Relaxed crystal structures

Nb4Cu3 (P6/mmm), relaxed in r2SCAN:
{"group": "P6/mmm", "cell": {"a": 4.943, "c": 5.026}, "sites": [["Nb", "2c", "1/3", "2/3", 0], ["Nb", "2e", 0, 0, 0.2401], ["Cu", "3g", 0.5, 0, 0.5]]}

NbCu2 (P6/mmm), relaxed in r2SCAN:
{"group": "P6/mmm", "cell": {"a": 4.261, "c": 2.575}, "sites": [["Nb", "1a", 0, 0, 0], ["Cu", "2d", "1/3", "2/3", 0.5]]}

NbCuSi (P4/nmm), relaxed in r2SCAN:
{"group": "P4/nmm", "origin": 2, "cell": {"a": 3.56, "c": 6.587}, "sites": [["Nb", "2c", 0.25, 0.25, 0.3622], ["Cu", "2a", 0.75, 0.25, 0], ["Si", "2c", 0.25, 0.25, 0.76]]}

Nb3Cu2 (I4/mmm), relaxed in r2SCAN:
{"group": "I4/mmm", "cell": {"a": 3.284, "c": 14.507}, "sites": [["Nb", "2a", 0, 0, 0], ["Nb", "4e", 0, 0, 0.3925], ["Cu", "4e", 0, 0, 0.2079]]}

Nb5Cu4Si4 (I4/m), relaxed in r2SCAN:
{"group": "I4/m", "cell": {"a": 10.178, "c": 3.59}, "sites": [["Nb", "2a", 0, 0, 0], ["Nb", "8h", 0.3042, 0.3702, 0], ["Cu", "8h", 0.1035, 0.581, 0], ["Si", "8h", 0.0585, 0.2536, 0]]}

NbCu (Cmcm), relaxed in r2SCAN:
{"group": "Cmcm", "cell": {"a": 2.604, "b": 10.614, "c": 4.289}, "sites": [["Nb", "4c", 0, 0.1691, 0.25], ["Cu", "4c", 0, 0.4377, 0.25]]}

Nb2Cu (Fmmm), relaxed in r2SCAN:
{"group": "Fmmm", "cell": {"a": 3.524, "b": 4.174, "c": 12.981}, "sites": [["Nb", "8i", 0, 0, 0.342], ["Cu", "4a", 0, 0, 0]]}

HfNbCu (P4/nmm), relaxed in r2SCAN:
{"group": "P4/nmm", "origin": 2, "cell": {"a": 3.321, "c": 9.288}, "sites": [["Hf", "2c", 0.25, 0.25, 0.2262], ["Nb", "2c", 0.25, 0.25, 0.5817], ["Cu", "2c", 0.25, 0.25, 0.9327]]}

Nb2Cu (P4/nmm), relaxed in r2SCAN:
{"group": "P4/nmm", "origin": 2, "cell": {"a": 3.265, "c": 9.049}, "sites": [["Nb", "2c", 0.25, 0.25, 0.2269], ["Nb", "2c", 0.25, 0.25, 0.5892], ["Cu", "2c", 0.25, 0.25, 0.9322]]}

Nb3Cu (P4/nmm), relaxed in r2SCAN:
{"group": "P4/nmm", "origin": 2, "cell": {"a": 3.285, "c": 12.264}, "sites": [["Nb", "2c", 0.25, 0.25, 0.0712], ["Nb", "2c", 0.25, 0.25, 0.3317], ["Nb", "2c", 0.25, 0.25, 0.7973], ["Cu", "2c", 0.25, 0.25, 0.5497]]}

Nb6Cu7 (R-3m), relaxed in r2SCAN:
{"group": "R-3m", "cell": {"a": 4.944, "c": 26.592}, "sites": [["Nb", "6c", 0, 0, 0.169], ["Nb", "6c", 0, 0, 0.3481], ["Nb", "6c", 0, 0, 0.4541], ["Cu", "3a", 0, 0, 0], ["Cu", "18h", 0.1661, 0.8339, 0.7417]]}

NbCuGa (Amm2), relaxed in r2SCAN:
{"group": "Amm2", "cell": {"a": 7.885, "b": 5.018, "c": 8.708}, "sites": [["Nb", "4c", 0.1815, 0, 0], ["Nb", "4c", 0.3139, 0, 0.3312], ["Cu", "4c", 0.2487, 0, 0.6676], ["Cu", "4d", 0, 0.2444, 0.2523], ["Ga", "2a", 0, 0, 0.496], ["Ga", "2b", 0.5, 0, 0.8363], ["Ga", "4e", 0.5, 0.2449, 0.0801]]}

NbCuGe (P4/nmm), relaxed in r2SCAN:
{"group": "P4/nmm", "origin": 2, "cell": {"a": 3.611, "c": 6.772}, "sites": [["Nb", "2c", 0.25, 0.25, 0.3656], ["Cu", "2a", 0.75, 0.25, 0], ["Ge", "2c", 0.25, 0.25, 0.7576]]}

NbCuAl (Amm2), relaxed in r2SCAN:
{"group": "Amm2", "cell": {"a": 8.053, "b": 5.062, "c": 8.551}, "sites": [["Nb", "4c", 0.182, 0, 0], ["Nb", "4c", 0.3121, 0, 0.3261], ["Cu", "2a", 0, 0, 0.4921], ["Cu", "2b", 0.5, 0, 0.8236], ["Cu", "4d", 0, 0.2395, 0.2517], ["Al", "4c", 0.2369, 0, 0.6679], ["Al", "4e", 0.5, 0.2419, 0.0684]]}

NbCuAl (Amm2), relaxed in r2SCAN:
{"group": "Amm2", "cell": {"a": 7.877, "b": 5.055, "c": 8.742}, "sites": [["Nb", "4c", 0.1814, 0, 0], ["Nb", "4c", 0.3143, 0, 0.3312], ["Cu", "4c", 0.2496, 0, 0.6682], ["Cu", "4d", 0, 0.2444, 0.2542], ["Al", "2a", 0, 0, 0.4995], ["Al", "2b", 0.5, 0, 0.8358], ["Al", "4e", 0.5, 0.2457, 0.0809]]}
